Relaxed surfaces of BiTiRuO6 (P312)

Miller indices refer to the conventional cell with roughly a = 5.2 Å, c = 5.0 Å. A slab's termination, or an adsorbate's site, needn't be the most stable one. Unless it was free, the lattice is the bulk crystal's, which may come from another functional.

A (11-22) slab (12 Bi, 72 O, 12 Ru and 12 Ti atoms), relaxed in r2SCAN:
108
Lattice="8.9135 0 0 0 14.2995 0 0 0 24.2403" pbc="T T F"
O 4.463 4.706 7.04
O 4.463 11.856 7.04
O 1.997 6.773 7.227
O 1.996 13.922 7.227
O 7.033 4.046 7.538
O 7.033 11.196 7.538
O 1.914 3.886 7.556
O 1.914 11.036 7.557
Ru 3.017 5.536 7.826
O 7.257 6.909 7.848
Ru 3.017 12.686 7.826
O 7.257 14.059 7.848
Bi 4.378 1.86 7.878
Ti 5.995 5.642 7.944
Bi 4.378 9.009 7.878
Ti 5.995 12.791 7.944
O 4.512 6.912 8.175
O 4.512 14.062 8.174
O 8.84 2.307 9.029
O 8.84 9.457 9.029
Ti 1.439 3.561 9.232
Ti 1.439 10.711 9.232
Bi 8.763 0.003 9.332
O 5.944 2.168 9.284
Ru 7.375 3.561 9.295
Bi 8.763 7.152 9.332
O 5.944 9.318 9.284
Ru 7.375 10.711 9.295
O 2.892 2.121 9.37
O 2.891 9.271 9.37
O 8.858 4.776 9.578
O 2.763 5.042 9.619
O 8.858 11.926 9.578
O 2.764 12.191 9.619
O 6.062 5.011 9.667
O 6.062 12.16 9.667
O 7.29 0.262 10.995
O 4.458 0.502 11.028
O 7.29 7.411 10.995
O 4.458 7.651 11.028
O 1.718 0.307 11.161
O 7.297 3.1 11.247
O 1.718 7.457 11.161
O 7.297 10.25 11.247
Ru 2.986 1.756 11.325
Ti 5.929 1.762 11.301
O 1.635 3.113 11.314
Ru 2.986 8.906 11.325
Ti 5.929 8.912 11.302
O 1.635 10.262 11.314
Bi 4.417 5.364 11.4
Bi 4.417 12.514 11.4
O 4.468 2.982 11.616
O 4.468 10.132 11.616
O 0.011 5.761 12.624
O 0.011 12.911 12.624
Bi 8.874 3.379 12.841
Bi 8.874 10.529 12.841
O 6.092 5.631 12.927
Ti 1.472 6.982 12.939
Ru 7.443 6.987 12.916
O 6.092 12.78 12.927
Ti 1.472 14.131 12.939
Ru 7.443 14.137 12.916
O 2.841 5.643 12.994
O 2.841 12.793 12.993
O 6.175 1.287 13.08
O 6.175 8.436 13.08
O 0.001 1.092 13.213
O 2.833 1.332 13.246
O 0.001 8.242 13.212
O 2.833 8.482 13.246
O 1.605 3.733 14.574
O 7.22 3.702 14.621
O 1.605 10.882 14.574
O 7.22 10.851 14.622
O 4.401 3.967 14.662
O 4.401 11.117 14.662
Bi 4.307 1.591 14.908
Ru 2.918 5.182 14.945
O 7.348 6.622 14.87
Bi 4.306 8.741 14.908
Ru 2.918 12.332 14.945
O 7.348 13.772 14.87
Ti 5.896 5.182 15.008
O 1.487 6.575 14.957
Ti 5.896 12.332 15.008
O 1.487 13.725 14.957
O 4.383 6.436 15.211
O 4.383 13.586 15.211
O 0.055 1.831 16.066
O 0.055 8.981 16.066
Ti 1.538 3.102 16.296
Ti 1.538 10.251 16.296
O 2.8 1.834 16.392
Ru 7.474 3.207 16.414
Bi 8.835 6.884 16.362
O 2.8 8.984 16.393
Ru 7.474 10.357 16.415
Bi 8.835 14.033 16.362
O 2.577 4.697 16.703
O 6.371 4.857 16.684
O 2.577 11.847 16.703
O 6.371 12.007 16.684
O 6.453 1.971 17.013
O 6.453 9.121 17.014
O 0.007 4.037 17.2
O 0.007 11.187 17.2

A (0001) slab (8 Bi, 48 O, 8 Ru and 8 Ti atoms), relaxed in r2SCAN:
72
Lattice="5.1462 0 0 0 8.9135 0 0 0 34.5536" pbc="T T F"
Bi 5.109 0.019 7.754
O 0.598 4.399 8.722
O 3.544 6.238 8.716
O 3.312 0.011 8.814
O 0.916 1.528 8.823
O 3.564 2.665 8.767
O 0.913 7.382 8.771
Ti 5.094 5.846 9.66
Ru 5.085 2.991 9.791
Ru 2.618 7.394 9.909
Ti 2.609 1.559 10.012
O 1.608 6.08 10.846
O 1.628 2.881 10.901
O 4.412 4.459 10.853
O 4.202 1.657 11.004
O 4.164 7.215 10.96
O 1.919 8.902 10.955
Bi 2.545 4.508 12.299
Bi 0.02 8.881 12.353
O 3.256 0 13.741
O 0.931 1.631 13.723
O 3.509 2.83 13.728
O 0.662 4.452 13.709
O 3.528 6.126 13.732
O 0.972 7.264 13.726
Ti 2.57 1.5 14.803
Ru 5.133 2.971 14.785
Ti 0.003 5.936 14.808
Ru 2.584 7.436 14.811
O 1.895 0.001 15.882
O 4.198 1.65 15.872
O 1.61 2.823 15.865
O 4.471 4.451 15.866
O 1.633 6.105 15.877
O 4.203 7.276 15.882
Bi 0.012 0.003 17.277
Bi 2.561 4.46 17.277
O 0.939 1.648 18.677
O 3.516 2.819 18.672
O 0.678 4.458 18.672
O 3.521 6.107 18.682
O 0.963 7.28 18.689
O 3.248 8.908 18.688
Ti 2.57 1.48 19.746
Ru 5.135 2.979 19.743
Ti 0.003 5.956 19.751
Ru 2.586 7.427 19.77
O 4.19 1.67 20.822
O 1.6 2.807 20.828
O 4.463 4.457 20.814
O 1.642 6.088 20.832
O 4.21 7.287 20.827
O 1.91 8.909 20.845
Bi 2.553 4.424 22.202
Bi 0.028 0.051 22.254
O 3.554 2.759 23.595
O 0.654 4.445 23.599
O 3.516 6.114 23.55
O 3.307 0.002 23.701
O 0.964 1.623 23.709
O 0.945 7.337 23.653
Ti 5.11 6.015 24.542
Ru 5.1 2.937 24.646
Ru 2.633 7.448 24.763
Ti 2.624 1.389 24.894
O 4.406 4.467 25.74
O 1.656 5.984 25.731
O 4.174 1.781 25.838
O 1.659 2.925 25.784
O 4.155 7.121 25.788
O 1.975 8.855 25.832
Bi 2.61 4.476 26.801

A (2-1-12) slab (12 Bi, 72 O, 12 Ru and 12 Ti atoms), relaxed in r2SCAN:
108
Lattice="8.9135 0 0 0 14.2995 0 0 0 26.1135" pbc="T T F"
O 4.634 2.045 7.517
O 4.634 9.194 7.517
O 2.192 0.483 7.841
O 2.192 7.633 7.841
O 6.105 6.841 8.43
O 6.105 13.991 8.43
Ru 3.066 1.675 8.654
Ru 3.066 8.825 8.655
Ti 5.796 1.415 8.773
O 2.765 3.528 8.814
Bi 4.677 5.248 8.794
Ti 5.796 8.564 8.773
O 2.766 10.677 8.814
Bi 4.677 12.397 8.795
O 6.025 3.656 9.094
O 6.024 10.806 9.094
O 8.88 3.972 9.2
O 8.88 11.122 9.2
O 7.37 1.705 9.945
O 7.37 8.855 9.945
O 4.365 1.206 9.968
O 4.365 8.355 9.968
O 1.566 1.689 10.115
O 1.566 8.838 10.115
Ti 1.454 3.573 10.262
Ti 1.454 10.723 10.262
Bi 0.039 0.105 10.424
Ru 7.464 3.625 10.387
Bi 0.039 7.255 10.424
Ru 7.464 10.774 10.387
O 1.759 5.526 10.686
O 1.759 12.676 10.686
O 7.269 5.496 10.83
O 7.269 12.645 10.831
O 4.538 5.59 10.931
O 4.538 12.74 10.931
O 0.029 3.346 11.629
O 0.029 10.495 11.629
O 2.846 3.527 11.773
O 2.845 10.676 11.773
O 6.17 3.476 11.92
O 6.17 10.625 11.92
Ru 2.97 5.382 12.149
Ru 2.97 12.532 12.149
Bi 4.472 1.874 12.296
Ti 6.015 5.341 12.265
Bi 4.472 9.024 12.296
Ti 6.015 12.491 12.265
O 2.878 0.179 12.482
O 2.878 7.329 12.482
O 6.084 0.19 12.595
O 0.001 0.409 12.591
O 6.084 7.339 12.595
O 0.001 7.558 12.591
O 4.458 5.147 13.522
O 1.627 5.367 13.518
O 4.458 12.297 13.522
O 1.627 12.516 13.518
O 7.335 5.377 13.631
O 7.335 12.527 13.632
Ti 1.558 0.215 13.848
Bi 0.016 3.682 13.818
Ti 1.558 7.365 13.848
Bi 0.016 10.832 13.818
Ru 7.427 0.174 13.964
Ru 7.427 7.324 13.964
O 1.713 2.08 14.194
O 1.713 9.23 14.194
O 7.302 2.029 14.34
O 7.302 9.179 14.34
O 4.486 2.211 14.485
O 4.486 9.36 14.485
O 0.082 7.115 15.182
O 0.082 14.265 15.182
O 2.812 0.061 15.283
O 2.812 7.21 15.283
O 6.216 0.03 15.427
O 6.216 7.18 15.427
Ru 3.007 1.932 15.726
Bi 4.496 5.451 15.69
Ru 3.007 9.081 15.726
Bi 4.496 12.601 15.69
Ti 5.91 1.983 15.852
Ti 5.91 9.133 15.852
O 6.022 3.868 15.999
O 6.023 11.017 15.999
O 8.822 4.351 16.146
O 8.822 11.5 16.146
O 2.913 3.851 16.168
O 2.913 11 16.168
O 4.423 1.584 16.913
O 4.423 8.734 16.913
O 1.568 1.9 17.02
O 1.568 9.05 17.02
Bi 0.22 0.309 17.319
O 7.222 2.028 17.3
Ti 1.339 4.142 17.341
Bi 0.22 7.458 17.319
O 7.222 9.178 17.3
Ti 1.339 11.291 17.341
Ru 7.523 3.881 17.459
Ru 7.523 11.031 17.459
O 1.649 5.865 17.683
O 1.648 13.015 17.683
O 6.648 5.073 18.273
O 6.649 12.223 18.273
O 0.177 3.512 18.597
O 0.177 10.661 18.597

A (0001) slab (12 Bi, 72 O, 12 Ru and 12 Ti atoms), relaxed in r2SCAN with the first 38 atoms held:
108
Lattice="5.1462 0 0 0 8.9135 0 0 0 44.4804" pbc="T T F"
Bi 0 0 17.277
Bi 2.573 4.457 17.277
O 0.945 1.647 18.685
O 3.527 2.815 18.685
O 0.675 4.451 18.685
O 3.518 6.104 18.685
O 0.954 7.272 18.685
O 3.248 8.908 18.685
Ti 2.573 1.486 19.758
Ru 0 2.971 19.758
Ti 0 5.942 19.758
Ru 2.573 7.428 19.758
O 4.202 1.647 20.832
O 1.619 2.815 20.832
O 4.472 4.451 20.832
O 1.628 6.104 20.832
O 4.192 7.272 20.832
O 1.899 8.908 20.832
Bi 0 0 22.24
Bi 2.573 4.457 22.24
O 0.945 1.647 23.648
O 3.527 2.815 23.648
O 0.675 4.451 23.648
O 3.518 6.104 23.648
O 0.954 7.272 23.648
O 3.248 8.908 23.648
Ti 2.573 1.486 24.722
Ru 0 2.971 24.722
Ti 0 5.942 24.722
Ru 2.573 7.428 24.722
O 4.202 1.647 25.796
O 1.619 2.815 25.796
O 4.472 4.451 25.796
O 1.628 6.104 25.796
O 4.192 7.272 25.796
O 1.899 8.908 25.796
Bi 0 0 27.204
Bi 2.573 4.457 27.204
Bi 5.109 0.017 7.754
O 0.598 4.394 8.723
O 3.545 6.235 8.715
O 3.313 0.008 8.814
O 0.916 1.524 8.827
O 3.564 2.662 8.769
O 0.913 7.379 8.77
Ti 5.095 5.842 9.658
Ru 5.085 2.987 9.795
Ru 2.619 7.39 9.909
Ti 2.609 1.555 10.013
O 1.609 6.076 10.845
O 1.628 2.877 10.904
O 4.412 4.457 10.854
O 4.202 1.655 11.007
O 4.164 7.211 10.959
O 1.92 8.897 10.955
Bi 2.546 4.505 12.3
Bi 0.019 8.877 12.354
O 0.926 1.625 13.725
O 3.506 2.827 13.729
O 0.661 4.448 13.711
O 3.534 6.125 13.732
O 0.975 7.261 13.728
O 3.258 8.912 13.741
Ti 2.566 1.496 14.805
Ru 5.13 2.967 14.786
Ti 0.007 5.933 14.808
Ru 2.587 7.433 14.812
O 4.193 1.651 15.875
O 1.606 2.819 15.865
O 4.469 4.45 15.869
O 1.639 6.097 15.875
O 4.206 7.273 15.884
O 1.897 8.909 15.881
O 0.934 1.64 28.605
O 3.514 2.816 28.597
O 0.676 4.452 28.599
O 3.526 6.108 28.605
O 0.967 7.276 28.615
O 3.25 8.906 28.612
Ti 2.566 1.477 29.672
Ru 5.132 2.976 29.669
Ti 0.007 5.953 29.675
Ru 2.589 7.424 29.694
O 4.186 1.668 30.749
O 4.461 4.455 30.74
O 1.598 2.804 30.753
O 1.647 6.082 30.755
O 4.213 7.284 30.752
O 1.912 8.904 30.769
Bi 2.554 4.42 32.127
Bi 0.027 0.048 32.18
O 3.555 2.754 33.521
O 0.653 4.44 33.525
O 3.517 6.111 33.473
O 3.307 0 33.626
O 0.964 1.619 33.636
O 0.945 7.334 33.577
Ti 5.111 6.012 34.467
Ru 5.1 2.933 34.571
Ru 2.634 7.444 34.686
Ti 2.624 1.385 34.822
O 1.659 2.922 35.71
O 4.406 4.464 35.666
O 1.657 5.98 35.653
O 4.155 7.118 35.711
O 4.174 1.778 35.766
O 1.975 8.85 35.757
Bi 2.61 4.473 36.726

A (11-22) slab (8 Bi, 48 O, 8 Ru and 8 Ti atoms), relaxed in RPBE:
72
Lattice="9.0351 0 0 0 14.5571 0 0 0 20.7581" pbc="T T F"
O 4.49 1.109 6.991
O 4.49 8.388 6.991
O 2.009 3.149 7.336
O 2.009 10.428 7.336
O 1.949 0.261 7.54
O 7.07 0.313 7.518
O 1.949 7.54 7.541
O 7.07 7.592 7.518
O 7.345 3.243 7.711
O 7.346 10.522 7.711
Ru 3.086 1.909 7.89
Ti 6.077 1.974 7.927
Ru 3.086 9.188 7.89
Ti 6.077 9.252 7.927
Bi 4.478 5.427 7.968
Bi 4.478 12.705 7.968
O 4.592 3.286 8.237
O 4.592 10.564 8.237
O 8.969 5.885 8.984
O 8.969 13.164 8.984
Bi 8.847 3.507 9.247
Ti 1.435 7.113 9.187
Bi 8.847 10.786 9.247
Ti 1.435 14.392 9.187
Ru 7.469 7.164 9.302
Ru 7.469 14.442 9.302
O 2.928 5.735 9.422
O 6.045 5.771 9.397
O 2.929 13.014 9.422
O 6.045 13.049 9.397
O 9 1.12 9.506
O 9 8.398 9.506
O 2.892 1.351 9.702
O 6.191 1.38 9.67
O 2.892 8.629 9.702
O 6.191 8.659 9.67
O 1.674 3.831 11.088
O 7.41 3.86 11.056
O 1.674 11.109 11.088
O 7.41 11.139 11.056
O 4.482 4.091 11.252
O 7.446 6.754 11.336
O 4.482 11.37 11.252
O 7.446 14.033 11.336
O 1.527 6.719 11.362
O 1.527 13.997 11.362
Bi 4.329 1.704 11.511
Ru 2.951 5.326 11.456
Bi 4.329 8.982 11.511
Ru 2.951 12.604 11.456
Ti 5.952 5.376 11.571
Ti 5.952 12.654 11.571
O 4.451 6.604 11.774
O 4.451 13.883 11.774
O 0.075 1.925 12.521
O 0.075 9.204 12.521
Ti 1.559 3.237 12.831
Bi 8.996 7.063 12.79
Ti 1.559 10.516 12.831
Bi 8.996 14.341 12.79
Ru 7.603 3.302 12.868
Ru 7.603 10.58 12.868
O 2.828 1.968 13.047
O 2.828 9.246 13.047
O 2.552 4.898 13.24
O 6.467 4.95 13.218
O 2.552 12.176 13.24
O 6.467 12.228 13.218
O 6.526 2.061 13.422
O 6.526 9.34 13.422
O 9.008 4.102 13.767
O 9.008 11.381 13.767

A (11-22) slab with C added as an adsorbate (8 Bi, 1 C, 48 O, 8 Ru and 8 Ti atoms), relaxed in RPBE with the first 36 atoms held:
73
Lattice="9.0351 0 0 0 14.5571 0 0 0 20.7581" pbc="T T F"
O 4.49 1.109 5.741
O 4.49 8.388 5.741
O 2.009 3.149 6.086
O 2.009 10.428 6.086
O 1.949 0.261 6.29
O 7.07 0.313 6.268
O 1.949 7.54 6.291
O 7.07 7.592 6.268
O 7.345 3.243 6.461
O 7.346 10.522 6.461
Ru 3.086 1.909 6.64
Ru 3.086 9.188 6.64
Ti 6.077 1.974 6.677
Bi 4.478 5.427 6.718
Ti 6.077 9.252 6.677
Bi 4.478 12.705 6.718
O 4.592 3.286 6.987
O 4.592 10.564 6.987
O 8.969 5.885 7.734
O 8.969 13.164 7.734
Ti 1.435 7.113 7.937
Ti 1.435 14.392 7.937
Bi 8.847 3.507 7.997
Bi 8.847 10.786 7.997
O 6.045 5.771 8.147
Ru 7.469 7.164 8.052
O 6.045 13.049 8.147
Ru 7.469 14.442 8.052
O 2.928 5.735 8.172
O 2.929 13.014 8.172
O 9 1.12 8.256
O 9 8.398 8.256
O 6.191 1.38 8.42
O 6.191 8.659 8.42
O 2.892 1.351 8.452
O 2.892 8.629 8.452
O 1.682 3.804 9.821
O 7.434 3.862 9.806
O 1.687 11.102 9.825
O 7.416 11.147 9.804
O 4.501 4.055 9.912
O 4.496 11.374 10.008
O 1.552 6.699 10.119
O 7.45 6.72 10.097
O 1.542 14.007 10.105
O 7.454 14.06 10.105
Bi 4.284 1.689 10.205
Ti 6.093 5.159 10.208
Ru 3.003 5.325 10.192
Ru 2.969 12.583 10.205
Bi 4.342 8.875 10.27
Ti 5.961 12.652 10.326
O 4.463 6.568 10.469
O 4.455 13.884 10.52
O 0.073 9.207 11.25
O 0.008 1.933 11.46
Ti 1.556 3.255 11.548
Bi 9.012 7.025 11.537
Ti 1.564 10.481 11.561
Ru 7.612 10.583 11.616
Bi 0.004 14.305 11.555
O 2.82 1.942 11.749
O 2.822 9.204 11.783
Ru 7.637 3.382 11.957
O 2.682 4.829 11.966
O 6.322 4.822 11.992
O 2.564 12.152 11.982
O 6.483 12.244 11.974
O 6.538 9.355 12.196
O 0.157 4.375 12.421
O 9.026 11.386 12.499
C 7.315 2.791 13.66
O 7.079 2.39 14.73
